Relaxed structures: Im-3m Li(110) on Im-3m Mo(111)

8 cells of Li(110) on 4 of Mo(111), with [3-31] along [1-21]; the film is strained by +3.1% and −2.4% in the plane and −0.3% along its normal. The learned potential PET-MAD placed the film on the substrate, for up to three pairs of terminations. DFT then relaxed up to 6 Å on each side of the interface, with the rest of the substrate held and the rest of the film rigid, and the same atoms of each slab alone.

The interface (Li40Mo52), relaxed in r2SCAN+rVV10:
92
Lattice="0 7.713 0 -8.9062 0 0 0 0 34.56" pbc="T T F"
Mo -6.674 3.851 6.592
Mo -2.221 3.851 6.592
Mo -8.901 7.707 6.592
Mo -4.448 7.707 6.592
Mo -6.676 1.283 7.312
Mo -2.222 1.283 7.312
Mo -8.902 5.139 7.312
Mo -4.449 5.139 7.312
Mo -8.903 2.567 8.036
Mo -4.45 2.567 8.036
Mo -6.676 6.424 8.036
Mo -2.223 6.424 8.036
Mo -6.677 3.853 9.031
Mo -2.224 3.853 9.031
Mo -8.903 7.71 9.031
Mo -4.45 7.71 9.031
Mo -6.678 1.284 9.927
Mo -2.224 1.284 9.927
Mo -8.904 5.141 9.927
Mo -4.451 5.141 9.927
Mo -8.905 2.57 10.818
Mo -4.452 2.57 10.818
Mo -6.678 6.426 10.818
Mo -2.225 6.426 10.818
Mo -4.453 0 11.774
Mo 0 0 11.774
Mo -6.68 3.857 11.774
Mo -2.227 3.857 11.774
Mo -6.681 1.268 12.663
Mo -2.225 1.269 12.663
Mo -4.452 5.125 12.662
Mo 0 5.125 12.662
Mo -4.454 2.562 13.567
Mo 0 2.561 13.569
Mo -6.68 6.417 13.57
Mo -2.225 6.418 13.571
Mo -6.68 3.851 14.495
Mo -2.224 3.854 14.498
Mo -4.452 7.707 14.492
Mo 0 7.707 14.506
Mo -6.683 1.25 15.356
Mo -2.226 1.252 15.358
Mo -8.905 5.107 15.355
Mo -4.453 5.109 15.355
Mo -4.453 2.566 16.265
Mo 0.001 2.557 16.282
Mo -6.683 6.419 16.278
Mo -2.221 6.421 16.287
Mo -6.671 3.84 17.018
Mo -2.22 3.849 17.02
Mo -4.45 7.706 17.008
Mo -0.002 7.695 17.035
Li -6.646 1.263 18.149
Li -8.884 5.069 18.131
Li -4.415 5.195 18.149
Li -2.274 1.317 18.154
Li -4.541 2.724 18.973
Li -6.699 6.356 19.028
Li -8.904 2.484 19.052
Li -2.098 6.391 19.072
Li -4.173 0.085 20.085
Li -2.087 3.925 20.495
Li -6.995 3.645 20.583
Li -6.874 0.685 21.022
Li -1.263 0.903 21.017
Li -8.756 6.018 21.025
Li -4.89 5.375 21.092
Li -4.275 2.392 21.504
Li -8.199 0.801 23.433
Li -2.633 1.765 23.433
Li -5.973 2.729 23.433
Li -0.406 3.693 23.433
Li -3.746 4.657 23.433
Li -7.086 5.621 23.433
Li -1.52 6.585 23.433
Li -4.859 7.549 23.433
Li -6.534 0.309 25.845
Li -0.967 1.273 25.845
Li -4.307 2.237 25.845
Li -7.647 3.201 25.845
Li -2.08 4.165 25.845
Li -5.42 5.13 25.845
Li -8.76 6.094 25.845
Li -3.194 7.058 25.845
Li -8.206 0.802 28.202
Li -2.639 1.766 28.202
Li -5.979 2.73 28.202
Li -0.413 3.694 28.202
Li -3.753 4.658 28.202
Li -7.093 5.623 28.202
Li -1.526 6.587 28.202
Li -4.866 7.551 28.202

The strained slab of Im-3m Li(110) alone (Li40), relaxed in r2SCAN+rVV10:
40
Lattice="0 7.713 0 -8.9062 0 0 0 0 23.04" pbc="T T F"
Li -8.191 0.875 6.755
Li -2.624 1.839 6.755
Li -5.964 2.803 6.755
Li -0.398 3.767 6.755
Li -3.738 4.731 6.755
Li -7.077 5.696 6.755
Li -1.511 6.66 6.755
Li -4.851 7.624 6.755
Li -6.517 0.385 9.111
Li -0.951 1.349 9.111
Li -4.29 2.313 9.111
Li -7.63 3.277 9.111
Li -2.064 4.241 9.111
Li -5.404 5.205 9.111
Li -8.744 6.169 9.111
Li -3.177 7.134 9.111
Li -8.184 0.873 11.517
Li -2.618 1.837 11.517
Li -5.957 2.801 11.517
Li -0.391 3.765 11.517
Li -3.731 4.729 11.517
Li -7.071 5.693 11.517
Li -1.504 6.658 11.517
Li -4.844 7.622 11.517
Li -6.518 0.381 13.928
Li -0.952 1.345 13.928
Li -4.292 2.31 13.928
Li -7.632 3.274 13.928
Li -2.065 4.238 13.928
Li -5.405 5.202 13.928
Li -8.745 6.166 13.928
Li -3.179 7.13 13.928
Li -8.191 0.874 16.285
Li -2.624 1.838 16.285
Li -5.964 2.803 16.285
Li -0.398 3.767 16.285
Li -3.737 4.731 16.285
Li -7.077 5.695 16.285
Li -1.511 6.659 16.285
Li -4.851 7.623 16.285
